Relaxed crystal structures

YRhWO6 (P-31c), relaxed in r2SCAN:
{"group": "P-31c", "cell": {"a": 5.367, "c": 8.358}, "sites": [["Y", "2c", "1/3", "2/3", 0.25], ["Rh", "2b", 0, 0, 0], ["W", "2d", "2/3", "1/3", 0.25], ["O", "12i", 0.0491, 0.3563, 0.6229]]}

YRhWO6 (P21/c), relaxed in r2SCAN:
{"group": "P2_1/n", "cell": {"a": 7.374, "b": 11.085, "c": 5.183, "beta": 89.31}, "sites": [["Y", "4e", 0.248, 0.0449, 0.4572], ["Rh", "4e", -0.0005, 0.1326, 0.9428], ["W", "4e", 0.0052, 0.3539, 0.4425], ["O", "4e", 0.0405, 0.9758, 0.7533], ["O", "4e", 0.9573, 0.5266, 0.2668], ["O", "4e", 0.0669, 0.2174, 0.608], ["O", "4e", 0.9349, 0.2972, 0.1248], ["O", "4e", 0.261, 0.1409, 0.063], ["O", "4e", 0.744, 0.1159, 0.8185]]}

YRhWO6 (P21/c), relaxed in r2SCAN:
{"group": "P2_1/c", "cell": {"a": 5.278, "b": 14.35, "c": 5.624, "beta": 89.23}, "sites": [["Y", "4e", 0.7758, -0.0008, 0.2156], ["W", "4e", 0.3268, 0.1669, 0.3378], ["Rh", "4e", 0.813, 0.1715, 0.6642], ["O", "4e", 0.4182, 0.0886, 0.1082], ["O", "4e", 0.9202, 0.0854, 0.92], ["O", "4e", 0.0394, 0.0942, 0.4435], ["O", "4e", 0.5076, 0.0964, 0.585], ["O", "4e", 0.1563, 0.2571, 0.1711], ["O", "4e", 0.6259, 0.2604, 0.8839]]}

YRhWO6 (P-31c), relaxed in r2SCAN:
{"group": "P-31c", "cell": {"a": 5.117, "c": 9.885}, "sites": [["Y", "2b", 0, 0, 0], ["Rh", "2c", "1/3", "2/3", 0.25], ["W", "2d", "2/3", "1/3", 0.25], ["O", "12i", 0.3631, 0.0177, 0.1394]]}

YRhWO6 (P21/c), relaxed in r2SCAN:
{"group": "P2_1/a", "cell": {"a": 9.952, "b": 8.875, "c": 5.049, "beta": 90.38}, "sites": [["Y", "4e", 0.0034, 0.2538, 0.2198], ["Rh", "4e", 0.2518, 0.5811, 0.2561], ["W", "4e", 0.2501, 0.9208, 0.2775], ["O", "4e", 0.1396, 0.2605, 0.5958], ["O", "4e", 0.1454, 0.4248, 0.0556], ["O", "4e", 0.1418, 0.0651, 0.0839], ["O", "4e", 0.3538, 0.2561, 0.8892], ["O", "4e", 0.3671, 0.0711, 0.4151], ["O", "4e", 0.3701, 0.4189, 0.4346]]}

YIrWO6 (P21/c), no spin, relaxed in r2SCAN:
{"group": "P2_1/a", "cell": {"a": 10.084, "b": 8.887, "c": 4.973, "beta": 90.66}, "sites": [["Y", "4e", 0.0046, 0.2544, 0.1964], ["Ir", "4e", 0.2517, 0.5782, 0.2666], ["W", "4e", 0.2504, 0.9264, 0.2996], ["O", "4e", 0.1433, 0.2619, 0.584], ["O", "4e", 0.148, 0.4247, 0.0518], ["O", "4e", 0.1438, 0.0624, 0.0787], ["O", "4e", 0.3517, 0.2534, 0.8767], ["O", "4e", 0.3734, 0.0765, 0.4138], ["O", "4e", 0.377, 0.4161, 0.4238]]}

YRhWO6 (P21), relaxed in r2SCAN:
{"group": "P2_1", "cell": {"a": 5.225, "b": 5.396, "c": 7.84, "beta": 90.73}, "sites": [["Y", "2a", 0.7349, 0.05, 0.0037], ["Rh", "2a", 0.7491, 0.4902, 0.7502], ["W", "2a", 0.7564, 0.4907, 0.2871], ["O", "2a", 0.8486, 0.4608, -0.0009], ["O", "2a", 0.6637, 0.5114, 0.5004], ["O", "2a", 0.4486, 0.2671, 0.8142], ["O", "2a", 0.9559, 0.181, 0.7179], ["O", "2a", 0.0684, 0.6943, 0.7211], ["O", "2a", 0.5364, 0.7912, 0.8136]]}

YRhWO6 (P-1), relaxed in r2SCAN:
{"group": "P-1", "cell": {"a": 5.318, "b": 5.456, "c": 7.592, "alpha": 90.13, "beta": 90.3, "gamma": 91.03}, "sites": [["Y", "2i", 0.0102, 0.4422, 0.2507], ["Rh", "1a", 0, 0, 0], ["Rh", "1h", 0.5, 0.5, 0.5], ["W", "1b", 0, 0, 0.5], ["W", "1e", 0.5, 0.5, 0], ["O", "2i", 0.0861, 0.9853, 0.7424], ["O", "2i", 0.1809, 0.6924, 0.4657], ["O", "2i", 0.1927, 0.6869, 0.035], ["O", "2i", 0.2718, 0.2132, 0.4471], ["O", "2i", 0.289, 0.2312, 0.0572], ["O", "2i", 0.4069, 0.471, 0.7572]]}

YRhWO6 (P21), relaxed in r2SCAN:
{"group": "P2_1", "cell": {"a": 5.612, "b": 5.909, "c": 8.088, "beta": 110.94}, "sites": [["Y", "2a", 0.5958, 0, 0.148], ["Rh", "2a", -0.0083, 0.0146, -0.0097], ["W", "2a", 0.2565, 0.2617, 0.3848], ["O", "2a", 0.0616, 0.028, 0.2621], ["O", "2a", 0.1125, 0.515, 0.2741], ["O", "2a", 0.5661, 0.221, 0.3781], ["O", "2a", 0.2804, 0.2678, 0.6077], ["O", "2a", 0.2592, 0.2574, 0.0173], ["O", "2a", 0.2608, 0.7672, 0.0141]]}

YRhWO6 (P212121), relaxed in r2SCAN:
{"group": "P2_12_12_1", "cell": {"a": 10.883, "b": 5.223, "c": 7.4}, "sites": [["Y", "4a", 0.8075, 0.4558, 0.9833], ["Rh", "4a", 0.8855, 0.9396, 0.7448], ["W", "4a", 0.8816, 0.9594, 0.2546], ["O", "4a", 0.7122, 0.7464, 0.7918], ["O", "4a", 0.7355, 0.7447, 0.199], ["O", "4a", 0.9585, 0.6036, 0.8143], ["O", "4a", 0.9679, 0.6129, 0.1894], ["O", "4a", 0.8937, 0.044, 0.0073], ["O", "4a", 0.863, 0.8231, 0.4873]]}

LaRhWO6 (P21/c), no spin, relaxed in r2SCAN:
{"group": "P2_1/n", "cell": {"a": 7.565, "b": 11.102, "c": 5.42, "beta": 89.57}, "sites": [["La", "4e", 0.2468, 0.0471, 0.4562], ["Rh", "4e", 0.001, 0.133, 0.9448], ["W", "4e", 0.0049, 0.3549, 0.4415], ["O", "4e", 0.0383, 0.9757, 0.7644], ["O", "4e", 0.9649, 0.5232, 0.2755], ["O", "4e", 0.0547, 0.2245, 0.6297], ["O", "4e", 0.9491, 0.2906, 0.1383], ["O", "4e", 0.2625, 0.1399, 0.0372], ["O", "4e", 0.7438, 0.1221, 0.8482]]}

LaRhWO6 (P21/m), no spin, relaxed in r2SCAN:
{"group": "P2_1/m", "cell": {"a": 5.477, "b": 5.437, "c": 7.918, "beta": 90.5}, "sites": [["La", "2e", 0.2494, 0.25, 0.4984], ["Rh", "2e", 0.7468, 0.25, 0.2485], ["W", "2e", 0.7548, 0.25, 0.7818], ["O", "2e", 0.6969, 0.25, 0.9983], ["O", "2e", 0.8072, 0.25, 0.4982], ["O", "4f", 0.011, 0.506, 0.2388], ["O", "4f", 0.4912, 0.5091, 0.2965]]}

YRhWO6 (P21/c), relaxed in r2SCAN+rVV10:
{"group": "P2_1/n", "cell": {"a": 7.355, "b": 11.039, "c": 5.169, "beta": 89.32}, "sites": [["Y", "4e", 0.2478, 0.0449, 0.4576], ["Rh", "4e", -0.0004, 0.1328, 0.942], ["W", "4e", 0.0052, 0.3537, 0.4418], ["O", "4e", 0.0411, 0.9751, 0.7529], ["O", "4e", 0.9568, 0.5269, 0.2667], ["O", "4e", 0.0679, 0.2167, 0.6069], ["O", "4e", 0.9347, 0.2972, 0.1228], ["O", "4e", 0.2609, 0.1415, 0.0629], ["O", "4e", 0.7443, 0.1163, 0.8168]]}
